Relaxed structures from a DFT study of an O vacancy in a stack of amorphous HfO2 and amorphous SiO2 between TiN(001) electrodes with 1.7 more O per nm²

They can include metastable forms and reference structures, such as a clean host or a free molecule. Learned potentials proposed many of the starting structures, and made any amorphous part.

A periodic cell (Hf35N65O121Si24Ti65), relaxed in r2SCAN:
310
Lattice="10.79 0 0 0 10.79 0 -0.2897 2.055 31.5144" pbc="T T T"
N 6.353 0.294 0.024
N 3.898 1.945 0.032
N 5.502 4.418 0.001
N 9.663 5.287 0.034
N 7.163 6.882 0.034
N 4.651 8.551 0.044
N 8.827 9.409 0.006
N 2.211 10.224 0.025
Ti 5.929 2.33 0.145
N 8.028 2.733 0.068
Ti 3.454 4.015 0.125
Ti 0.967 5.699 0.114
Ti 5.084 6.491 0.124
Ti 2.616 8.144 0.126
Ti 4.274 10.629 0.061
Ti 6.389 0.265 2.124
N 8.443 0.688 2.082
Ti 10.509 1.101 2.055
N 1.778 1.517 2.064
Ti 3.832 1.907 2.115
N 5.949 2.34 2.109
Ti 8.079 2.747 2.091
N 10.095 3.179 2.062
Ti 1.335 3.54 2.108
N 3.445 4.003 2.101
Ti 5.57 4.426 2.142
N 7.602 4.826 2.079
Ti 9.634 5.253 2.094
N 0.944 5.668 2.085
Ti 3.023 6.079 2.107
N 5.113 6.499 2.102
Ti 7.221 6.924 2.098
N 9.253 7.335 2.072
Ti 0.481 7.772 2.115
N 2.601 8.165 2.099
Ti 4.714 8.59 2.137
N 6.779 8.987 2.071
Ti 8.842 9.411 2.085
N 0.119 9.828 2.053
Ti 2.174 10.274 2.098
N 4.281 10.647 2.104
N 10.508 1.107 4.217
N 3.857 1.931 4.241
Ti 5.947 2.334 4.202
N 8.021 2.758 4.228
N 1.366 3.588 4.21
Ti 3.439 4.006 4.206
N 5.53 4.42 4.223
N 9.67 5.252 4.208
Ti 0.963 5.676 4.187
N 3.033 6.085 4.232
Ti 5.104 6.499 4.199
N 7.193 6.909 4.225
N 0.541 7.752 4.208
Ti 2.613 8.159 4.215
N 4.706 8.574 4.228
Ti 6.791 8.995 4.21
N 8.85 9.404 4.203
Ti 0.126 9.829 4.231
N 2.201 10.242 4.242
Ti 4.281 10.653 4.229
N 6.367 11.056 4.228
Ti 8.435 0.692 4.281
Ti 1.791 1.516 4.273
Ti 10.084 3.169 4.259
Ti 7.609 4.828 4.25
Ti 9.261 7.326 4.254
N 5.94 2.339 6.332
Ti 1.346 3.598 6.324
N 3.44 4.013 6.311
Ti 5.53 4.425 6.301
Ti 9.669 5.255 6.306
N 0.957 5.677 6.332
N 5.121 6.497 6.311
Ti 0.55 7.755 6.306
N 2.633 8.165 6.328
Ti 4.726 8.569 6.314
Ti 8.864 9.395 6.318
Ti 6.37 11.039 6.332
N 8.436 0.684 6.365
Ti 10.513 1.093 6.357
N 1.784 1.521 6.366
Ti 3.86 1.944 6.4
Ti 8.005 2.766 6.377
N 10.079 3.174 6.374
N 7.601 4.831 6.351
Ti 3.057 6.089 6.379
Ti 7.18 6.904 6.374
N 9.269 7.324 6.363
N 6.793 8.986 6.377
N 0.137 9.821 6.362
Ti 2.205 10.233 6.391
N 4.288 10.645 6.356
Ti 8.411 0.647 8.431
Ti 1.737 1.572 8.425
Ti 5.919 2.35 8.417
Ti 10.092 3.228 8.426
N 1.336 3.628 8.433
Ti 3.427 4.031 8.36
N 5.508 4.423 8.355
Ti 7.593 4.785 8.439
N 9.682 5.242 8.397
Ti 0.909 5.696 8.422
Ti 5.149 6.511 8.385
N 0.561 7.75 8.42
Ti 2.642 8.162 8.405
N 4.753 8.584 8.389
N 8.877 9.392 8.4
Ti 4.357 10.58 8.37
N 10.515 1.105 8.54
N 3.842 1.926 8.529
N 3.052 6.089 8.51
N 7.212 6.902 8.536
Ti 9.325 7.313 8.45
Ti 6.826 9.04 8.534
Ti 0.11 9.763 8.45
N 6.356 11.047 8.46
N 8.004 2.747 8.597
N 2.252 10.234 8.691
O 2.891 8.081 10.43
O 8.505 0.689 10.486
O 5.826 2.479 10.471
O 7.568 4.766 10.49
O 5.181 6.458 10.524
O 9.225 7.108 10.533
O 0.188 9.899 10.471
O 1.657 1.917 10.587
O 3.115 4.028 10.552
O 1.003 5.806 10.564
O 7.143 8.905 10.604
Hf 3.844 2.103 10.683
O 10.08 3.051 10.684
Hf 3.249 6.117 10.665
Hf 7.171 6.79 10.729
Hf 7.765 2.769 10.927
Hf 2.154 9.806 11.03
Hf 10.583 1.002 11.079
O 3.96 10.85 11.213
Hf 1.02 3.942 11.391
Hf 10.477 7.065 12.027
Hf 7.909 10.136 12.038
O 1.376 8.19 12.379
O 6.829 1.146 12.483
O 1.311 11.108 12.49
O 10.504 5.044 12.639
O 2.674 5.53 12.62
O 9.439 1.086 12.722
O 3.857 2.166 12.74
O 7.148 6.661 12.847
O 9.369 8.798 12.755
O 7.976 3.475 12.854
O 6.105 9.517 12.947
O 5.118 4.472 13.212
Hf 4.949 11.23 13.197
O 1.41 3.166 13.469
Hf 2.295 7.172 13.834
Hf 6.877 4.844 13.852
Hf 3.401 3.947 14.018
O 4.147 7.769 13.95
Hf 8.084 1.752 14.11
O 10.542 6.981 14.187
Hf 6.149 7.924 14.202
Hf 1.838 1.094 14.283
O 3.348 10.409 14.251
O 8.23 10.398 14.415
Hf -0.111 4.731 14.639
Hf 9.841 8.978 14.771
O 1.857 5.486 15.033
O 0.224 10.735 14.992
O 5.971 11.647 14.951
O 3.548 2.11 15.099
O 9.714 2.939 15.055
O 6.814 3.24 15.211
O 6.088 6.181 15.257
O 1.735 8.37 15.4
O 8.597 5.195 15.518
O 8.038 8.106 15.482
O 5.573 9.099 15.805
O 4.233 4.284 15.876
Hf 3.562 9.214 15.984
O 8.243 1.448 16.244
O 1.332 1.97 16.253
Hf 5.143 2.312 16.285
Hf 7.167 10.332 16.295
Hf 10.301 1.1 16.584
O 3.523 7.101 16.588
O 10.356 7.877 16.734
Hf 8.25 3.495 16.807
O 0.041 5.289 16.758
Hf 5.04 5.772 16.923
Hf 8.649 6.722 16.937
Hf 1.458 6.818 16.859
O 9.23 10.088 16.95
O 3.195 10.794 17.008
O 6.259 3.931 17.546
O 6.128 11.616 17.546
O 9.924 2.77 17.738
O 6.763 6.794 17.744
Hf 2.302 1.519 18.025
O 4.141 2.526 18.139
O 0.554 11.04 18.146
O 7.037 9.367 18.202
O 8.733 4.972 18.284
O 1.516 8.433 18.254
Hf 10.352 9.204 18.438
Hf 0.131 4.279 18.612
O 1.677 5.753 18.654
O 4.526 6.26 18.831
O 4.245 9.015 18.777
O 9.155 7.466 19.029
O 1.526 3.055 19.081
O 7.587 2.149 19.168
Hf 5.837 7.959 19.173
Hf 5.854 3.08 19.334
Hf 7.09 11.013 19.369
Hf 2.56 9.152 19.802
O 9.057 10.372 19.935
O 2.811 11.302 19.959
Hf 2.996 5.721 20.162
Hf 8.472 5.906 20.161
O 5.421 12.023 20.228
O 0.466 9.291 20.423
O 7.092 4.31 20.568
O 10.216 4.778 20.57
O 4.636 4.47 20.658
O 6.349 6.663 20.72
O 6.454 9.444 20.737
O 3.018 7.549 20.805
Si 4.013 11.686 20.982
Si 10.032 10.029 21.213
Si 5.943 5.196 21.34
O 1.781 5.059 21.606
O 4.271 10.272 21.75
O 3.824 2.12 22.018
Si 0.336 4.515 21.991
O -0.185 11.286 22.012
O 8.448 6.169 22.086
Si 5.804 9.807 22.179
O 0.37 2.942 22.323
O 9.273 9.048 22.264
O 5.825 5.046 22.924
O 6.641 11.002 22.899
Si 0.473 1.53 23.058
O 5.639 8.604 23.237
O 10.425 5.183 23.292
O 2.007 11.902 23.391
Si 3.418 1.869 23.595
Si 8.966 5.853 23.569
O 0.62 8.45 23.599
O 6.658 2.673 23.776
Si 9.796 8.636 23.756
O 3.166 9.134 24.005
Si 6.475 4.234 24.192
Si 6.274 11.931 24.233
O 9.124 7.283 24.306
O 4.619 11.811 24.28
O 7.935 4.912 24.407
O 3.235 3.2 24.488
Si 4.588 8.495 24.458
O 10.512 12.206 24.486
Si 1.738 8.845 24.704
O 4.302 6.949 24.818
O 9.513 9.824 24.813
O 5.43 4.29 25.439
O 1.227 10.17 25.459
Si -0.227 10.891 25.46
Si 3.876 3.923 25.807
O 1.921 7.622 25.754
O 5.094 9.177 25.843
O 2.95 5.21 26.122
Si 3.257 6.763 26.068
Si 7.026 11.598 26.497
O 7.807 2.202 26.829
O 7.756 10.208 26.973
O 10.231 11.286 26.957
O 3.766 3.119 27.19
O 5.55 11.752 27.173
O 3.961 7.38 27.401
Si 4.872 8.732 27.418
O 8.157 4.802 27.551
O 8.609 7.508 27.559
O 1.661 12.464 27.604
O 10.11 2.981 27.748
Si 8.51 3.241 27.894
Si 7.858 8.919 28.017
Si 0.081 12.361 28
O 6.279 8.495 28.129
O 4.117 9.899 28.27
Si 2.79 2.551 28.365
Si 8.481 6.127 28.48
Si 4.952 11.281 28.602
O 3.871 12.381 29.216
O 8.031 2.877 29.394
O 2.043 3.523 29.39
O 9.751 5.652 29.396
O 8.625 9.352 29.372
O 7.293 6.502 29.522
O -0.106 11.831 29.486
O 6.196 11.061 29.56
Ti 8.115 2.771 31.223
Ti 9.853 5.273 31.22
Ti 8.91 9.365 31.197
Ti 1.576 3.586 31.256
Ti 7.26 6.854 31.331
Ti -0.163 11.853 31.329
Ti 6.469 11.066 31.419
N 10.231 3.196 31.478
N 1.098 5.647 31.48
N 2.737 8.137 31.474
N 0.241 9.78 31.497

A periodic cell (Hf35N65O121Si24Ti65), relaxed in HSE06:
310
Lattice="10.79 0 0 0 10.79 0 -0.2897 2.055 31.5144" pbc="T T T"
N 6.337 0.301 0.046
N 10.516 1.148 0.006
N 3.881 1.955 0.046
N 1.39 3.589 0.011
N 5.501 4.438 0.032
N 0.526 7.741 0.028
N 8.829 9.424 0.033
N 8.025 2.762 0.101
N 9.655 5.306 0.077
N 7.163 6.874 0.092
N 4.632 8.562 0.079
N 2.218 10.252 0.084
Ti 4.283 10.625 0.101
Ti 5.914 2.318 0.189
Ti 3.437 4.051 0.16
Ti 0.995 5.716 0.158
Ti 5.033 6.511 0.165
Ti 2.602 8.133 0.165
Ti 6.381 0.304 2.146
N 8.431 0.703 2.101
Ti 10.517 1.1 2.093
N 1.774 1.534 2.086
Ti 3.828 1.92 2.122
N 5.943 2.355 2.132
Ti 8.075 2.758 2.097
N 10.089 3.192 2.065
Ti 1.321 3.523 2.145
N 3.44 4.013 2.12
N 7.597 4.829 2.091
Ti 9.593 5.274 2.128
N 0.935 5.677 2.103
Ti 3.026 6.084 2.091
N 5.109 6.512 2.12
Ti 7.212 6.923 2.101
N 9.251 7.351 2.082
N 2.59 8.179 2.113
N 6.772 9.003 2.072
Ti 8.82 9.409 2.132
N 0.108 9.839 2.055
Ti 2.163 10.312 2.128
N 4.283 10.658 2.119
Ti 5.593 4.442 2.175
Ti 0.47 7.808 2.157
Ti 4.728 8.602 2.167
N 10.501 1.125 4.217
N 3.844 1.947 4.247
Ti 5.93 2.311 4.173
N 8.015 2.778 4.224
N 1.364 3.596 4.2
Ti 3.426 4.044 4.205
N 5.514 4.434 4.224
N 9.665 5.258 4.197
Ti 0.995 5.699 4.186
N 3.034 6.1 4.24
Ti 5.06 6.528 4.178
N 7.186 6.917 4.217
N 0.526 7.766 4.196
Ti 2.584 8.142 4.231
N 4.693 8.586 4.227
Ti 6.8 9.036 4.201
N 8.848 9.418 4.201
Ti 0.094 9.837 4.228
N 2.193 10.259 4.235
Ti 4.314 10.665 4.246
N 6.36 11.061 4.227
Ti 8.382 0.724 4.314
Ti 1.818 1.54 4.297
Ti 10.083 3.197 4.267
Ti 7.583 4.816 4.274
Ti 9.28 7.311 4.278
N 8.429 0.694 6.349
Ti 10.525 1.089 6.326
N 5.934 2.35 6.318
Ti 1.324 3.582 6.284
N 3.435 4.029 6.291
Ti 5.551 4.46 6.265
N 7.596 4.846 6.346
Ti 9.628 5.278 6.256
N 0.954 5.691 6.32
N 5.112 6.513 6.283
Ti 0.558 7.792 6.254
N 2.632 8.179 6.314
Ti 4.725 8.568 6.277
Ti 8.854 9.388 6.277
Ti 2.193 10.279 6.348
N 4.282 10.657 6.338
Ti 6.358 11.049 6.311
N 1.78 1.545 6.352
Ti 3.842 1.976 6.408
Ti 7.996 2.792 6.384
N 10.066 3.188 6.37
Ti 3.103 6.093 6.395
Ti 7.135 6.903 6.375
N 9.26 7.332 6.36
N 6.789 9.004 6.373
N 0.125 9.83 6.367
Ti 3.426 4.057 8.326
N 5.498 4.441 8.324
N 4.751 8.598 8.347
Ti 4.387 10.59 8.32
Ti 8.367 0.686 8.385
Ti 1.749 1.588 8.38
Ti 5.9 2.333 8.394
Ti 10.101 3.277 8.382
N 1.336 3.637 8.401
Ti 7.571 4.767 8.397
N 9.674 5.249 8.366
Ti 0.915 5.711 8.374
Ti 5.125 6.55 8.358
Ti 9.352 7.292 8.404
N 0.556 7.775 8.39
Ti 2.597 8.17 8.361
N 8.879 9.404 8.363
Ti 0.051 9.767 8.423
N 6.349 11.064 8.447
N 10.523 1.115 8.503
N 3.832 1.94 8.508
N 3.041 6.113 8.48
N 7.21 6.916 8.499
Ti 6.839 9.081 8.516
N 8.003 2.765 8.578
N 2.255 10.253 8.644
O 8.499 0.704 10.442
O 5.821 2.486 10.437
O 7.557 4.783 10.446
O 2.875 8.104 10.371
O 0.191 9.915 10.413
O 1.652 1.936 10.549
O 3.11 4.048 10.52
O 1.002 5.816 10.517
O 5.174 6.489 10.492
O 9.224 7.121 10.484
O 7.14 8.925 10.546
Hf 3.834 2.12 10.65
O 10.085 3.069 10.641
Hf 3.244 6.138 10.618
Hf 7.163 6.801 10.672
Hf 7.757 2.79 10.874
Hf 10.574 1.02 11.015
Hf 2.156 9.83 10.985
O 3.953 10.869 11.187
Hf 1.024 3.959 11.351
Hf 10.479 7.083 11.978
Hf 7.904 10.154 12.001
O 1.38 8.202 12.33
O 1.299 11.125 12.444
O 6.826 1.148 12.458
O 10.517 5.069 12.598
O 2.686 5.559 12.583
O 9.427 1.075 12.668
O 3.855 2.177 12.708
O 9.358 8.802 12.717
O 7.967 3.482 12.808
O 7.134 6.675 12.807
O 6.103 9.527 12.908
O 5.117 4.48 13.184
Hf 4.953 11.249 13.17
O 1.417 3.191 13.438
Hf 6.874 4.859 13.808
Hf 2.286 7.187 13.796
Hf 3.406 3.958 13.993
O 4.137 7.811 13.962
Hf 8.098 1.763 14.065
O 10.575 7.003 14.138
Hf 1.832 1.11 14.244
Hf 6.161 7.941 14.178
O 3.337 10.438 14.212
O 8.223 10.403 14.392
Hf -0.096 4.765 14.601
Hf 9.825 8.988 14.728
O 5.966 11.666 14.934
O 9.723 2.98 15.004
O 1.877 5.504 14.997
O 0.206 10.738 14.957
O 3.546 2.132 15.069
O 6.836 3.258 15.165
O 6.089 6.192 15.222
O 8.051 8.105 15.448
O 1.75 8.363 15.384
O 8.619 5.23 15.478
O 5.597 9.121 15.775
O 4.259 4.293 15.852
Hf 3.58 9.209 15.908
O 8.27 1.466 16.184
O 1.349 1.917 16.234
Hf 5.157 2.337 16.258
Hf 7.169 10.37 16.292
Hf 10.312 1.083 16.575
O 3.545 7.124 16.591
Hf 8.288 3.526 16.723
O 0.071 5.291 16.724
O 10.36 7.891 16.715
Hf 1.473 6.833 16.849
Hf 5.053 5.784 16.903
Hf 8.652 6.741 16.924
O 9.213 10.102 16.965
O 3.218 10.743 17.001
O 6.296 3.903 17.52
O 6.179 11.67 17.548
O 9.923 2.771 17.689
O 6.761 6.798 17.717
Hf 2.33 1.473 18.008
O 4.152 2.507 18.102
O 0.558 11.016 18.132
O 8.756 4.978 18.239
O 7.013 9.375 18.198
O 1.503 8.404 18.274
Hf 10.35 9.199 18.44
Hf 0.152 4.262 18.573
O 1.699 5.723 18.625
O 4.54 6.247 18.819
O 4.259 9.007 18.868
O 1.53 3.021 19.026
O 9.146 7.454 19.007
Hf 5.847 7.944 19.179
O 7.607 2.099 19.267
Hf 5.885 3.036 19.306
Hf 7.094 10.986 19.401
Hf 2.552 9.113 19.825
O 9.06 10.339 19.958
O 2.809 11.275 19.97
Hf 3.007 5.682 20.142
Hf 8.489 5.877 20.14
O 5.402 12 20.223
O 0.46 9.271 20.426
O 7.109 4.299 20.53
O 10.228 4.75 20.539
O 4.66 4.44 20.629
O 6.364 6.638 20.708
O 2.984 7.495 20.809
O 6.463 9.431 20.772
Si 4.008 11.663 20.991
Si 10.042 10.011 21.231
Si 5.961 5.167 21.314
O 1.788 4.992 21.57
O 4.274 10.262 21.778
O 3.818 2.095 22.029
Si 0.337 4.483 21.967
O -0.16 11.268 22.015
O 8.463 6.15 22.062
Si 5.804 9.8 22.207
O 0.34 2.92 22.336
O 9.3 9.045 22.301
O 5.842 5.003 22.896
O 6.638 10.987 22.938
Si 0.469 1.513 23.074
O 10.437 5.176 23.259
O 5.637 8.599 23.267
O 2.004 11.914 23.424
Si 8.977 5.837 23.545
Si 3.421 1.867 23.61
O 0.638 8.431 23.646
O 6.679 2.654 23.804
Si 9.816 8.618 23.789
O 3.173 9.127 24.05
Si 6.485 4.219 24.183
O 9.134 7.257 24.298
O 4.624 11.822 24.304
Si 6.277 11.924 24.266
O 7.943 4.903 24.385
O 3.242 3.198 24.502
Si 4.595 8.489 24.492
O 10.502 12.166 24.495
O 4.311 6.945 24.85
Si 1.749 8.834 24.75
O 9.531 9.786 24.864
O 5.436 4.288 25.427
O 1.238 10.159 25.497
Si -0.217 10.872 25.491
Si 3.888 3.918 25.817
O 1.939 7.617 25.803
O 5.106 9.167 25.874
O 2.969 5.206 26.146
Si 3.275 6.758 26.102
Si 7.035 11.596 26.543
O 7.803 2.202 26.886
O 7.775 10.214 27.028
O 10.25 11.289 26.985
O 3.772 3.116 27.203
O 5.561 11.737 27.215
O 3.983 7.37 27.432
Si 4.888 8.725 27.447
O 8.176 4.806 27.606
O 8.632 7.511 27.62
O 1.663 12.473 27.637
O 10.107 2.972 27.794
Si 8.511 3.241 27.944
Si 0.088 12.36 28.036
Si 7.872 8.921 28.066
O 6.295 8.493 28.155
O 4.13 9.887 28.301
Si 2.801 2.554 28.384
Si 8.498 6.13 28.534
Si 4.953 11.271 28.639
O 3.872 12.378 29.235
O 8.032 2.89 29.445
O 2.056 3.522 29.416
O 8.623 9.348 29.432
O 9.752 5.659 29.466
O -0.09 11.836 29.528
O 7.298 6.51 29.562
O 6.182 11.058 29.614
Ti 8.928 9.356 31.243
Ti 8.104 2.782 31.263
Ti 1.619 3.607 31.271
Ti 9.853 5.278 31.282
Ti 7.235 6.849 31.35
Ti -0.211 11.874 31.359
N 2.732 8.152 31.451
Ti 6.484 11.119 31.455
